Relaxed structures from a DFT study of interstitial Na at the extrinsic stacking fault on (111) in Si (Fd-3m)

They can include metastable forms, forms that only their symmetry keeps from distorting, and reference structures, such as a clean host or a free molecule. Many lattices were held, and may come from another functional. Learned potentials proposed many of the starting structures, and made any amorphous part.

A periodic cell with the fault and a point defect at one site (1 Na and 240 Si atoms, charge +1), relaxed in r2SCAN:
241
Lattice="11.54 -6.6626 0 0 13.3252 0 0 0 31.4439" pbc="T T T"
Si 5.772 -3.332 2.334
Si 9.618 -3.332 2.334
Si 0.001 -0.001 2.334
Si 3.848 0 2.334
Si 7.695 -0.001 2.333
Si 1.926 3.331 2.332
Si 5.771 3.331 2.332
Si 9.618 3.331 2.333
Si 0.002 6.662 2.334
Si 3.848 6.661 2.332
Si 7.695 6.662 2.334
Si 1.925 9.994 2.334
Si 7.695 -4.442 3.117
Si 1.925 -1.11 3.117
Si 5.772 -1.11 3.117
Si 9.619 -1.111 3.117
Si 0.003 2.221 3.113
Si 3.849 2.221 3.116
Si 7.694 2.221 3.113
Si 1.925 5.552 3.116
Si 5.771 5.552 3.116
Si 9.618 5.552 3.116
Si 0.002 8.883 3.116
Si 3.848 8.882 3.113
Si 7.694 -4.442 5.471
Si 1.924 -1.111 5.471
Si 5.771 -1.111 5.471
Si 9.618 -1.111 5.471
Si 0.004 2.222 5.467
Si 3.848 2.221 5.471
Si 7.692 2.222 5.466
Si 1.925 5.552 5.472
Si 5.771 5.552 5.471
Si 9.618 5.552 5.471
Si 0.001 8.883 5.471
Si 3.848 8.88 5.467
Si 9.622 -5.55 6.248
Si 9.614 1.112 6.247
Si 3.848 11.1 6.247
Si 7.695 -2.221 6.254
Si 1.925 1.111 6.253
Si 5.772 1.111 6.253
Si 0.002 4.441 6.253
Si 3.848 4.442 6.255
Si 7.694 4.441 6.254
Si 1.925 7.772 6.253
Si 5.771 7.772 6.253
Si 0.001 11.104 6.254
Si 9.627 -5.547 8.6
Si 7.694 -2.221 8.608
Si 1.923 1.109 8.609
Si 5.773 1.109 8.609
Si 9.609 1.115 8.599
Si 0 4.44 8.609
Si 3.848 4.441 8.611
Si 7.696 4.441 8.609
Si 1.924 7.774 8.609
Si 5.771 7.775 8.609
Si 0.001 11.104 8.608
Si 3.848 11.093 8.599
Si 5.773 -3.332 9.393
Si 9.617 -3.33 9.393
Si 0.002 -0.002 9.393
Si 3.848 -0.011 9.371
Si 7.694 -0.001 9.393
Si 11.532 0.005 9.371
Si 1.926 3.331 9.393
Si 5.77 3.332 9.394
Si 9.618 3.332 9.393
Si 3.848 6.661 9.393
Si 7.704 6.668 9.371
Si 1.923 9.993 9.393
Si 9.623 -3.325 11.746
Si 3.848 -0.076 11.717
Si 0.009 0 11.746
Si 7.686 0 11.746
Si 11.475 0.038 11.717
Si 1.911 3.324 11.748
Si 5.784 3.323 11.749
Si 9.613 3.338 11.746
Si 3.848 6.678 11.748
Si 7.76 6.7 11.718
Si 1.921 9.987 11.746
Si 5.775 9.986 11.746
Si 7.704 -4.427 12.545
Si 11.535 -4.446 12.546
Si 5.78 -1.127 12.546
Si 9.6 -1.11 12.545
Si 3.848 2.115 12.51
Si 7.702 2.216 12.546
Si 11.532 2.236 12.545
Si 1.832 5.606 12.509
Si 5.863 5.605 12.509
Si 9.636 5.552 12.545
Si 3.848 8.892 12.546
Si 1.916 12.199 12.545
Na 3.847 4.442 13.731
Si 7.704 -4.427 14.919
Si 11.534 -4.446 14.919
Si 5.78 -1.126 14.919
Si 9.6 -1.111 14.919
Si 7.702 2.217 14.918
Si 11.532 2.236 14.918
Si 9.636 5.552 14.918
Si 3.848 8.892 14.918
Si 1.916 12.199 14.919
Si 3.848 2.116 14.955
Si 1.833 5.606 14.955
Si 5.863 5.605 14.955
Si 9.622 -3.325 15.717
Si 3.848 -0.075 15.745
Si 0.009 0 15.717
Si 7.686 0 15.717
Si 11.476 0.038 15.746
Si 1.911 3.324 15.716
Si 5.784 3.324 15.716
Si 9.614 3.338 15.717
Si 3.848 6.678 15.716
Si 7.76 6.7 15.745
Si 1.92 9.987 15.717
Si 5.775 9.986 15.717
Si 5.773 -3.332 18.068
Si 9.618 -3.33 18.068
Si 0.003 -0.002 18.068
Si 3.848 -0.011 18.089
Si 7.694 -0.002 18.068
Si 11.532 0.005 18.09
Si 1.926 3.331 18.068
Si 5.771 3.332 18.068
Si 9.619 3.332 18.068
Si 3.849 6.661 18.068
Si 7.705 6.668 18.089
Si 1.923 9.993 18.068
Si 9.627 -5.547 18.865
Si 7.695 -2.221 18.857
Si 1.923 1.109 18.855
Si 5.773 1.109 18.855
Si 9.609 1.115 18.865
Si 0 4.441 18.855
Si 3.848 4.441 18.853
Si 7.697 4.441 18.855
Si 1.925 7.774 18.855
Si 5.772 7.775 18.855
Si 0.001 11.104 18.857
Si 3.848 11.093 18.865
Si 9.622 -5.551 21.235
Si 7.695 -2.222 21.23
Si 1.925 1.11 21.229
Si 5.772 1.11 21.229
Si 9.615 1.111 21.236
Si 0.002 4.441 21.229
Si 3.848 4.441 21.228
Si 7.695 4.441 21.229
Si 1.925 7.772 21.229
Si 5.772 7.772 21.229
Si 0.002 11.103 21.23
Si 3.848 11.1 21.235
Si 5.773 -3.333 22.018
Si 9.619 -3.33 22.018
Si 0.004 -0.001 22.018
Si 3.849 -0.002 22.014
Si 7.693 -0.001 22.018
Si 1.926 3.331 22.015
Si 5.772 3.331 22.015
Si 9.618 3.332 22.018
Si 0.001 6.662 22.015
Si 3.849 6.661 22.015
Si 7.696 6.662 22.014
Si 1.924 9.992 22.018
Si 5.772 -3.334 24.37
Si 9.619 -3.332 24.37
Si 0.003 -0.002 24.37
Si 3.848 -0.002 24.368
Si 7.694 -0.002 24.37
Si 1.925 3.33 24.368
Si 5.771 3.33 24.368
Si 9.618 3.331 24.37
Si 0.002 6.661 24.368
Si 3.848 6.661 24.368
Si 7.695 6.661 24.368
Si 1.924 9.992 24.37
Si 3.848 2.219 25.149
Si 7.695 2.22 25.15
Si 1.925 5.551 25.15
Si 5.772 5.551 25.149
Si 7.696 -4.443 25.151
Si 1.926 -1.112 25.151
Si 5.771 -1.112 25.151
Si 9.618 -1.111 25.151
Si 0.002 2.22 25.15
Si 9.619 5.552 25.15
Si 0.001 8.882 25.151
Si 3.848 8.882 25.15
Si 7.696 -4.443 27.505
Si 1.926 -1.112 27.505
Si 5.772 -1.112 27.505
Si 9.619 -1.111 27.505
Si 0.002 2.22 27.505
Si 3.848 2.219 27.504
Si 7.695 2.22 27.504
Si 1.925 5.551 27.504
Si 5.772 5.551 27.504
Si 9.619 5.551 27.505
Si 0.002 8.882 27.505
Si 3.849 8.882 27.505
Si 9.619 -5.553 28.287
Si 3.849 -2.222 28.287
Si 7.695 -2.222 28.286
Si 1.926 1.109 28.287
Si 5.772 1.109 28.286
Si 9.618 1.109 28.287
Si 0.002 4.441 28.287
Si 3.849 4.44 28.285
Si 7.695 4.441 28.286
Si 1.925 7.772 28.287
Si 5.772 7.772 28.287
Si 0.002 11.103 28.286
Si 9.619 -5.553 30.641
Si 3.849 -2.222 30.642
Si 7.695 -2.222 30.641
Si 1.925 1.11 30.641
Si 5.772 1.109 30.641
Si 9.619 1.11 30.641
Si 0.002 4.441 30.641
Si 3.848 4.441 30.639
Si 7.695 4.441 30.641
Si 1.925 7.772 30.641
Si 5.772 7.772 30.641
Si 0.002 11.104 30.641
Si 5.772 -3.332 31.424
Si 9.619 -3.332 31.423
Si 0.002 -0.001 31.424
Si 3.849 -0.001 31.424
Si 7.695 -0.001 31.423
Si 1.926 3.331 31.422
Si 5.771 3.331 31.422
Si 9.619 3.331 31.423
Si 0.002 6.662 31.424
Si 3.849 6.661 31.422
Si 7.695 6.662 31.423
Si 1.925 9.993 31.423

A periodic cell with the fault and a point defect at one site (1 Na and 240 Si atoms, charge +1), relaxed in r2SCAN:
241
Lattice="11.54 -6.6626 0 0 13.3252 0 0 0 31.4439" pbc="T T T"
Si 5.771 -3.331 2.337
Si 9.618 -3.332 2.338
Si 0.001 0 2.337
Si 3.847 0 2.337
Si 7.694 -0.001 2.337
Si 1.924 3.331 2.337
Si 5.77 3.33 2.338
Si 9.617 3.331 2.337
Si 0.001 6.663 2.338
Si 3.847 6.663 2.337
Si 7.694 6.662 2.337
Si 1.924 9.995 2.338
Si 7.695 -4.442 3.118
Si 1.924 -1.11 3.12
Si 5.77 -1.11 3.118
Si 9.618 -1.111 3.118
Si 0.001 2.22 3.12
Si 3.847 2.22 3.12
Si 7.693 2.221 3.118
Si 1.924 5.552 3.119
Si 5.77 5.552 3.118
Si 9.618 5.552 3.118
Si 0.001 8.884 3.118
Si 3.847 8.884 3.118
Si 7.695 -4.442 5.471
Si 1.924 -1.11 5.474
Si 5.77 -1.11 5.472
Si 9.618 -1.111 5.471
Si 0.001 2.221 5.474
Si 3.847 2.221 5.474
Si 7.693 2.221 5.471
Si 1.924 5.552 5.472
Si 5.77 5.551 5.471
Si 9.618 5.552 5.472
Si 0.001 8.884 5.471
Si 3.847 8.884 5.471
Si 9.618 1.111 6.249
Si 5.771 7.773 6.249
Si 9.618 -5.552 6.255
Si 3.847 -2.22 6.254
Si 7.694 -2.221 6.252
Si 1.924 1.111 6.258
Si 5.771 1.11 6.254
Si 0.001 4.442 6.255
Si 3.847 4.442 6.255
Si 7.694 4.442 6.252
Si 1.924 7.773 6.252
Si 0.001 11.105 6.254
Si 9.617 -5.551 8.609
Si 3.848 -2.221 8.609
Si 7.693 -2.22 8.605
Si 1.924 1.111 8.613
Si 5.772 1.111 8.609
Si 9.617 1.111 8.601
Si 0 4.443 8.609
Si 3.848 4.443 8.609
Si 7.695 4.443 8.605
Si 1.924 7.772 8.605
Si 5.771 7.773 8.601
Si 0.001 11.104 8.609
Si 5.772 -3.333 9.385
Si 9.616 -3.33 9.387
Si -0.001 -0.001 9.392
Si 3.849 -0.001 9.392
Si 7.697 0.001 9.385
Si 1.924 3.334 9.392
Si 5.773 3.333 9.387
Si 9.617 3.329 9.385
Si -0.001 6.665 9.385
Si 3.85 6.665 9.385
Si 7.692 6.664 9.385
Si 1.924 9.992 9.387
Si 9.611 -3.327 11.739
Si 3.851 -0.001 11.746
Si 7.702 0.003 11.736
Si 11.535 0.006 11.736
Si 1.924 3.335 11.746
Si 5.776 3.335 11.739
Si 9.615 3.324 11.736
Si 3.853 6.669 11.736
Si 7.686 6.665 11.736
Si 11.537 6.661 11.746
Si 1.924 9.988 11.739
Si 5.773 9.987 11.736
Si 7.695 -4.443 12.533
Si 11.535 -4.438 12.518
Si 5.783 -1.117 12.509
Si 9.62 -1.109 12.533
Si 3.853 2.225 12.518
Si 7.694 2.22 12.533
Si 9.606 5.546 12.51
Si 1.924 5.566 12.509
Si 5.769 5.553 12.533
Si -0.001 8.886 12.533
Si 3.849 8.886 12.533
Si 1.924 12.208 12.518
Si 11.505 -4.42 14.885
Si 5.859 -1.16 14.876
Si 9.627 -1.107 14.907
Si 3.883 2.242 14.885
Si 7.692 2.212 14.907
Si 11.534 2.228 14.907
Si 9.53 5.502 14.876
Si 5.761 5.555 14.907
Si 1.924 5.655 14.876
Si 3.855 8.891 14.906
Si 7.697 8.875 14.907
Si 1.924 12.174 14.885
Si 9.601 -3.321 15.71
Si 3.968 -0.069 15.661
Si 7.718 0.003 15.712
Si 11.527 0.02 15.712
Si 5.787 3.341 15.71
Si 9.607 3.31 15.712
Si 1.924 3.472 15.661
Si 11.42 6.593 15.661
Si 3.861 6.683 15.712
Si 7.67 6.666 15.712
Si 1.924 9.976 15.71
Si 5.781 9.973 15.712
Na 1.924 1.111 16.503
Si 5.78 -3.335 18.064
Si 9.618 -3.33 18.062
Si 3.888 -0.023 18.094
Si 7.703 -0.004 18.063
Si 5.771 3.332 18.062
Si 9.609 3.327 18.064
Si 1.924 3.379 18.094
Si 11.5 6.64 18.094
Si 0.001 6.673 18.064
Si 3.848 6.674 18.064
Si 7.686 6.658 18.064
Si 1.924 9.995 18.062
Si 7.697 -2.221 18.857
Si 11.526 -2.204 18.864
Si 5.792 1.116 18.864
Si 9.618 1.111 18.857
Si 7.692 4.441 18.857
Si 11.534 4.422 18.864
Si 3.862 4.458 18.864
Si 1.924 7.777 18.857
Si 5.771 7.774 18.857
Si 9.596 7.778 18.864
Si 3.854 11.085 18.864
Si 1.924 1.111 19.005
Si 9.611 -5.549 21.237
Si 7.693 -2.22 21.23
Si 11.535 -2.216 21.237
Si 5.778 1.114 21.237
Si 9.618 1.111 21.231
Si 3.853 4.446 21.237
Si 7.695 4.443 21.231
Si 1.924 7.772 21.231
Si 5.771 7.773 21.231
Si 0 11.098 21.237
Si 3.848 11.098 21.237
Si 1.924 1.111 21.34
Si 5.774 -3.333 22.022
Si 9.614 -3.329 22.024
Si 3.868 -0.011 22.039
Si 7.698 -0.001 22.022
Si 5.775 3.334 22.024
Si 9.615 3.33 22.022
Si 1.925 3.356 22.039
Si 0.001 6.667 22.022
Si 3.848 6.667 22.022
Si 7.691 6.662 22.022
Si 11.521 6.651 22.039
Si 1.924 9.991 22.024
Si 5.772 -3.332 24.375
Si 9.616 -3.33 24.376
Si 3.854 -0.004 24.389
Si 7.696 0 24.375
Si 1.924 3.339 24.389
Si 5.772 3.332 24.376
Si 9.616 3.33 24.375
Si 0 6.664 24.375
Si 3.848 6.664 24.375
Si 7.693 6.662 24.375
Si 11.534 6.659 24.389
Si 1.924 9.992 24.376
Si 7.694 -4.443 25.157
Si 5.777 -1.114 25.163
Si 9.618 -1.11 25.157
Si -0.001 2.222 25.158
Si 3.849 2.222 25.158
Si 7.694 2.22 25.157
Si 9.612 5.549 25.163
Si 1.924 5.559 25.163
Si 5.77 5.553 25.157
Si 0 8.884 25.157
Si 3.849 8.884 25.157
Si 1.924 12.213 25.158
Si 7.694 -4.442 27.511
Si 1.924 -1.111 27.512
Si 5.773 -1.112 27.515
Si 9.618 -1.11 27.511
Si 0 2.221 27.512
Si 3.848 2.221 27.512
Si 7.694 2.22 27.511
Si 1.924 5.555 27.515
Si 5.77 5.552 27.511
Si 9.615 5.55 27.515
Si 0 8.883 27.511
Si 3.848 8.883 27.511
Si 9.617 -5.553 28.293
Si 3.848 -2.221 28.293
Si 7.696 -2.222 28.295
Si 1.924 1.11 28.292
Si 5.771 1.11 28.293
Si 9.617 1.11 28.293
Si 0.001 4.442 28.293
Si 3.847 4.442 28.293
Si 7.692 4.44 28.294
Si 1.924 7.775 28.295
Si 5.771 7.773 28.293
Si 0 11.104 28.293
Si 9.617 -5.553 30.647
Si 3.847 -2.221 30.647
Si 7.695 -2.222 30.648
Si 1.924 1.11 30.646
Si 5.771 1.11 30.647
Si 9.617 1.11 30.646
Si 0.001 4.442 30.647
Si 3.847 4.442 30.647
Si 7.693 4.441 30.648
Si 1.924 7.774 30.648
Si 5.77 7.773 30.646
Si 0 11.104 30.647
Si 5.771 -3.332 31.428
Si 9.618 -3.332 31.428
Si 0.001 0 31.428
Si 3.847 0 31.428
Si 7.694 0 31.428
Si 1.924 3.331 31.428
Si 5.77 3.331 31.429
Si 9.617 3.331 31.428
Si 0.001 6.663 31.428
Si 3.847 6.663 31.428
Si 7.694 6.662 31.428
Si 1.924 9.995 31.428

A periodic cell with the fault and a point defect at one site (1 Na and 240 Si atoms, charge +1), relaxed in r2SCAN:
241
Lattice="11.54 -6.6626 0 0 13.3252 0 0 0 31.4439" pbc="T T T"
Na 1.924 1.114 1.545
Si 9.601 -3.321 2.336
Si 7.717 0.003 2.334
Si 11.527 0.02 2.334
Si 5.786 3.341 2.336
Si 9.607 3.311 2.334
Si 3.861 6.683 2.334
Si 7.671 6.666 2.334
Si 1.924 9.976 2.335
Si 5.78 9.973 2.334
Si 3.966 -0.068 2.387
Si 1.923 3.471 2.388
Si 11.422 6.595 2.387
Si 9.626 -1.107 3.136
Si 7.691 2.213 3.136
Si 11.534 2.228 3.136
Si 5.762 5.555 3.136
Si 3.854 8.891 3.136
Si 7.696 8.876 3.136
Si 11.504 -4.419 3.161
Si 5.858 -1.16 3.168
Si 3.883 2.243 3.161
Si 9.53 5.503 3.168
Si 1.924 5.655 3.169
Si 1.924 12.174 3.16
Si 7.692 -4.442 5.492
Si 11.535 -4.438 5.509
Si 5.781 -1.116 5.517
Si 9.617 -1.108 5.492
Si 3.852 2.225 5.509
Si 7.695 2.221 5.492
Si 11.538 2.221 5.491
Si 9.606 5.547 5.517
Si 1.923 5.565 5.517
Si 5.77 5.555 5.491
Si 3.848 8.883 5.491
Si 1.923 12.21 5.509
Si 7.704 -2.226 6.288
Si 11.537 -2.214 6.283
Si 1.924 1.111 6.277
Si 5.777 1.111 6.283
Si 9.617 1.111 6.278
Si 3.85 4.448 6.283
Si 7.684 4.437 6.288
Si 11.537 4.437 6.283
Si 1.924 7.786 6.289
Si 5.77 7.774 6.278
Si 9.611 7.774 6.283
Si 3.85 11.1 6.283
Si 3.848 -2.221 8.637
Si 7.697 -2.223 8.64
Si 1.923 1.111 8.633
Si 5.772 1.11 8.637
Si 9.617 1.111 8.633
Si 0 4.444 8.637
Si 3.846 4.444 8.637
Si 7.689 4.44 8.64
Si 11.538 4.442 8.637
Si 1.923 7.779 8.64
Si 5.77 7.774 8.633
Si 9.615 7.773 8.637
Si 5.772 -3.332 9.417
Si 9.619 -3.332 9.42
Si 0 0.001 9.415
Si 3.847 0.001 9.415
Si 7.695 0 9.417
Si 1.923 3.332 9.415
Si 5.767 3.331 9.42
Si 9.615 3.331 9.417
Si 0 6.666 9.417
Si 3.847 6.666 9.417
Si 7.692 6.663 9.417
Si 1.923 9.998 9.42
Si 5.77 -3.331 11.768
Si 9.618 -3.331 11.77
Si 0 0.001 11.767
Si 3.846 0.001 11.767
Si 7.693 0 11.768
Si 1.923 3.332 11.767
Si 5.768 3.331 11.77
Si 9.616 3.331 11.768
Si -0.001 6.664 11.768
Si 3.846 6.664 11.768
Si 7.692 6.663 11.768
Si 1.923 9.996 11.77
Si 7.693 -4.441 12.553
Si 1.923 -1.109 12.553
Si 5.77 -1.11 12.552
Si 9.617 -1.11 12.553
Si 0.001 2.221 12.553
Si 3.846 2.221 12.553
Si 7.693 2.221 12.553
Si 1.923 5.553 12.552
Si 5.769 5.553 12.553
Si 9.617 5.553 12.552
Si 0 8.884 12.553
Si 3.847 8.885 12.553
Si 7.693 -4.441 14.925
Si 1.923 -1.109 14.925
Si 5.77 -1.11 14.924
Si 9.617 -1.11 14.925
Si 0 2.221 14.925
Si 3.846 2.221 14.925
Si 7.693 2.221 14.925
Si 1.923 5.553 14.924
Si 5.77 5.553 14.925
Si 9.617 5.553 14.924
Si 0 8.884 14.925
Si 3.847 8.884 14.925
Si 5.77 -3.331 15.708
Si 9.617 -3.331 15.708
Si 0 0 15.709
Si 3.847 0 15.709
Si 7.693 0.001 15.708
Si 1.923 3.332 15.709
Si 5.77 3.332 15.709
Si 9.617 3.332 15.708
Si 0 6.663 15.708
Si 3.847 6.663 15.708
Si 7.693 6.663 15.708
Si 1.923 9.995 15.708
Si 5.77 -3.331 18.058
Si 9.617 -3.331 18.058
Si 0.001 0.001 18.059
Si 3.847 0.001 18.059
Si 7.694 0.001 18.058
Si 1.924 3.332 18.059
Si 5.771 3.332 18.058
Si 9.617 3.332 18.057
Si 0 6.663 18.057
Si 3.847 6.663 18.057
Si 7.694 6.664 18.057
Si 1.924 9.994 18.058
Si 9.617 -5.552 18.842
Si 3.847 -2.221 18.842
Si 7.693 -2.22 18.841
Si 1.924 1.111 18.843
Si 5.77 1.111 18.842
Si 9.617 1.111 18.842
Si 0 4.442 18.842
Si 3.847 4.442 18.842
Si 7.694 4.443 18.841
Si 1.924 7.773 18.841
Si 5.77 7.774 18.842
Si 0 11.105 18.842
Si 9.617 -5.551 21.214
Si 3.847 -2.221 21.214
Si 7.692 -2.219 21.212
Si 1.924 1.111 21.215
Si 5.771 1.111 21.214
Si 9.617 1.111 21.214
Si 0 4.442 21.214
Si 3.848 4.442 21.214
Si 7.696 4.443 21.212
Si 1.924 7.771 21.212
Si 5.771 7.773 21.214
Si 0.001 11.104 21.214
Si 5.77 -3.331 21.999
Si 9.615 -3.329 21.995
Si 0 0 21.999
Si 3.848 0 21.999
Si 7.694 0.001 21.999
Si 1.924 3.333 21.999
Si 5.773 3.333 21.995
Si 9.618 3.332 21.999
Si 0.001 6.663 21.999
Si 3.848 6.663 21.999
Si 7.694 6.664 21.999
Si 1.924 9.992 21.995
Si 9.611 -3.328 24.345
Si 5.777 3.335 24.345
Si 1.924 9.987 24.345
Si 5.77 -3.331 24.351
Si 3.849 -0.001 24.35
Si 7.693 0.001 24.351
Si 1.924 3.334 24.35
Si 9.618 3.331 24.351
Si 0 6.662 24.351
Si 3.848 6.662 24.351
Si 7.694 6.664 24.351
Si 11.539 6.662 24.35
Si 7.692 -4.441 25.133
Si 11.534 -4.437 25.12
Si 5.772 -1.111 25.134
Si 9.616 -1.109 25.133
Si 3.854 2.225 25.12
Si 7.696 2.222 25.133
Si 1.924 5.554 25.134
Si 5.772 5.554 25.133
Si 9.616 5.552 25.134
Si 0 8.882 25.133
Si 3.848 8.882 25.133
Si 1.924 12.207 25.12
Si 7.69 -4.44 27.487
Si 11.52 -4.43 27.47
Si 5.773 -1.112 27.489
Si 9.614 -1.108 27.487
Si 3.868 2.233 27.47
Si 7.697 2.223 27.487
Si 1.924 5.556 27.488
Si 5.774 5.555 27.487
Si 9.614 5.551 27.488
Si 0 8.88 27.487
Si 3.847 8.88 27.487
Si 1.924 12.192 27.47
Si 1.924 1.111 28.166
Si 7.695 -2.221 28.276
Si 11.539 -2.214 28.269
Si 5.777 1.109 28.27
Si 9.617 1.111 28.276
Si 3.849 4.449 28.269
Si 7.693 4.441 28.276
Si 11.536 4.437 28.269
Si 1.924 7.775 28.276
Si 5.771 7.773 28.276
Si 9.611 7.772 28.269
Si 3.852 11.1 28.269
Si 1.924 1.111 30.486
Si 7.696 -2.222 30.632
Si 11.525 -2.205 30.624
Si 5.791 1.116 30.624
Si 9.617 1.111 30.632
Si 7.692 4.441 30.632
Si 11.535 4.422 30.624
Si 3.862 4.457 30.624
Si 1.924 7.776 30.631
Si 5.77 7.774 30.632
Si 9.597 7.779 30.624
Si 3.852 11.084 30.624
Si 5.779 -3.335 31.422
Si 9.617 -3.331 31.424
Si 3.887 -0.022 31.392
Si 7.702 -0.004 31.422
Si 5.771 3.332 31.424
Si 9.609 3.328 31.422
Si 1.924 3.378 31.392
Si 11.501 6.641 31.392
Si 0.001 6.672 31.422
Si 3.847 6.672 31.422
Si 7.686 6.659 31.422
Si 1.924 9.994 31.424
